Relaxed structures: Hf4InSn

Films of Hf4InSn with (101) faces were cut to different thicknesses. Each has the bulk's composition, and bare surfaces. The in-plane lattice was held at the bulk's, and all atoms relaxed.

Hf4InSn (P4/mcc), relaxed in PBEsol:
{"group": "P4/mcc", "cell": {"a": 6.853, "c": 5.532}, "sites": [["Hf", "8m", 0.149, 0.3517, 0], ["In", "2a", 0, 0, 0.25], ["Sn", "2c", 0.5, 0.5, 0.25]]}

The (101) surface of Hf4InSn (P4/mcc), 4.3 Å film, relaxed in r2SCAN:
12
Lattice="6.9216 0 0 0 8.876 0 0 0 16.0277" pbc="T T F"
Sn 3.438 3.655 6.322
In 0.084 8.057 6.588
Hf 4.239 0.731 6.868
Hf 0.914 5.097 6.885
Hf 4.569 6.262 7.441
Hf 1.278 1.93 7.729
Hf 5.644 3.445 8.299
Hf 2.352 7.99 8.587
Hf 6.007 0.278 9.143
Hf 2.683 4.644 9.159
In 6.838 6.194 9.439
Sn 3.483 1.72 9.706

The (101) surface of Hf4InSn (P4/mcc), 4.3 Å film, relaxed in PBEsol:
12
Lattice="6.8531 0 0 0 8.8071 0 0 0 16.0277" pbc="T T F"
Sn 3.426 3.653 6.372
In 0.084 8.02 6.528
Hf 4.195 0.747 6.888
Hf 0.899 5.101 6.938
Hf 4.562 6.244 7.5
Hf 1.246 1.911 7.691
Hf 5.607 3.422 8.337
Hf 2.291 7.896 8.528
Hf 5.954 0.232 9.09
Hf 2.658 4.586 9.14
In 6.769 6.12 9.5
Sn 3.427 1.68 9.655

The (101) surface of Hf4InSn (P4/mcc), 6.5 Å film, relaxed in r2SCAN:
18
Lattice="6.9216 0 0 0 8.876 0 0 0 18.1799" pbc="T T F"
Sn 3.517 3.349 6.525
In 0.132 7.776 6.526
Hf 4.552 0.426 6.836
Hf 1.016 4.848 6.834
Hf 0.931 1.647 7.538
Hf 4.415 6.086 7.516
Hf 5.865 3.449 8.709
Hf 2.446 7.884 8.745
Sn 3.406 1.812 9.09
In 6.871 6.25 9.09
Hf 2.446 4.617 9.435
Hf 5.865 0.175 9.471
Hf 0.931 1.977 10.642
Hf 4.415 6.415 10.664
Hf 4.552 3.198 11.344
Hf 1.016 7.653 11.346
Sn 3.517 0.276 11.655
In 0.132 4.725 11.654

The (101) surface of Hf4InSn (P4/mcc), 6.5 Å film, relaxed in PBEsol:
18
Lattice="6.8531 0 0 0 8.8071 0 0 0 18.1799" pbc="T T F"
Sn 3.512 3.295 6.537
In 0.152 7.679 6.535
Hf 4.514 0.39 6.864
Hf 1.015 4.771 6.859
Hf 4.341 6.024 7.537
Hf 0.897 1.613 7.561
Hf 5.802 3.438 8.715
Hf 2.417 7.834 8.757
Sn 3.37 1.798 9.09
In 6.8 6.202 9.09
Hf 2.417 4.569 9.423
Hf 5.802 0.159 9.465
Hf 0.897 1.984 10.619
Hf 4.341 6.38 10.642
Hf 4.514 3.206 11.316
Hf 1.015 7.632 11.321
Sn 3.512 0.302 11.643
In 0.152 4.724 11.645

The (101) surface of Hf4InSn (P4/mcc), 8.6 Å film, relaxed in r2SCAN:
24
Lattice="6.9216 0 0 0 8.876 0 0 0 20.3322" pbc="T T F"
Sn 3.483 3.469 6.548
In 0.017 7.877 6.545
Hf 4.339 0.45 6.763
Hf 0.894 4.901 6.785
Hf 4.419 6.172 7.546
Hf 0.963 1.718 7.563
Hf 5.827 3.518 8.647
Hf 2.366 7.962 8.672
Sn 3.413 1.896 9.084
In 6.869 6.338 9.091
Hf 5.878 0.207 9.427
Hf 2.422 4.638 9.429
Hf 1.043 1.667 10.905
Hf 4.5 6.112 10.903
In 0.053 4.412 11.241
Sn 3.509 8.854 11.248
Hf 4.556 2.788 11.66
Hf 1.095 7.232 11.685
Hf 5.958 0.156 12.769
Hf 2.502 4.578 12.786
Hf 6.027 5.849 13.547
Hf 2.583 1.424 13.569
In 6.905 2.873 13.787
Sn 3.438 7.281 13.785

The (101) surface of Hf4InSn (P4/mcc), 8.6 Å film, relaxed in PBEsol:
24
Lattice="6.8531 0 0 0 8.8071 0 0 0 20.3322" pbc="T T F"
Sn 3.47 3.425 6.57
In 0.044 7.784 6.557
Hf 4.332 0.433 6.796
Hf 0.89 4.823 6.813
Hf 0.931 1.696 7.578
Hf 4.359 6.123 7.572
Hf 5.765 3.502 8.666
Hf 2.339 7.921 8.688
Sn 3.375 1.884 9.085
In 6.803 6.288 9.094
Hf 5.82 0.204 9.437
Hf 2.397 4.602 9.437
Hf 1.033 1.656 10.895
Hf 4.456 6.065 10.895
In 0.05 4.378 11.238
Sn 3.478 8.783 11.247
Hf 4.514 2.746 11.644
Hf 1.089 7.165 11.667
Hf 5.922 0.164 12.754
Hf 2.494 4.544 12.76
Hf 2.521 1.427 13.536
Hf 5.963 5.843 13.519
In 6.809 2.883 13.775
Sn 3.383 7.241 13.762
